Relaxed crystal structures

SrMgSi (Pnma), relaxed in r2SCAN+rVV10:
{"group": "Pnma", "cell": {"a": 7.797, "b": 4.59, "c": 8.427}, "sites": [["Sr", "4c", 0.0137, 0.25, 0.1845], ["Mg", "4c", 0.1436, 0.25, 0.5654], ["Si", "4c", 0.2824, 0.25, 0.8922]]}
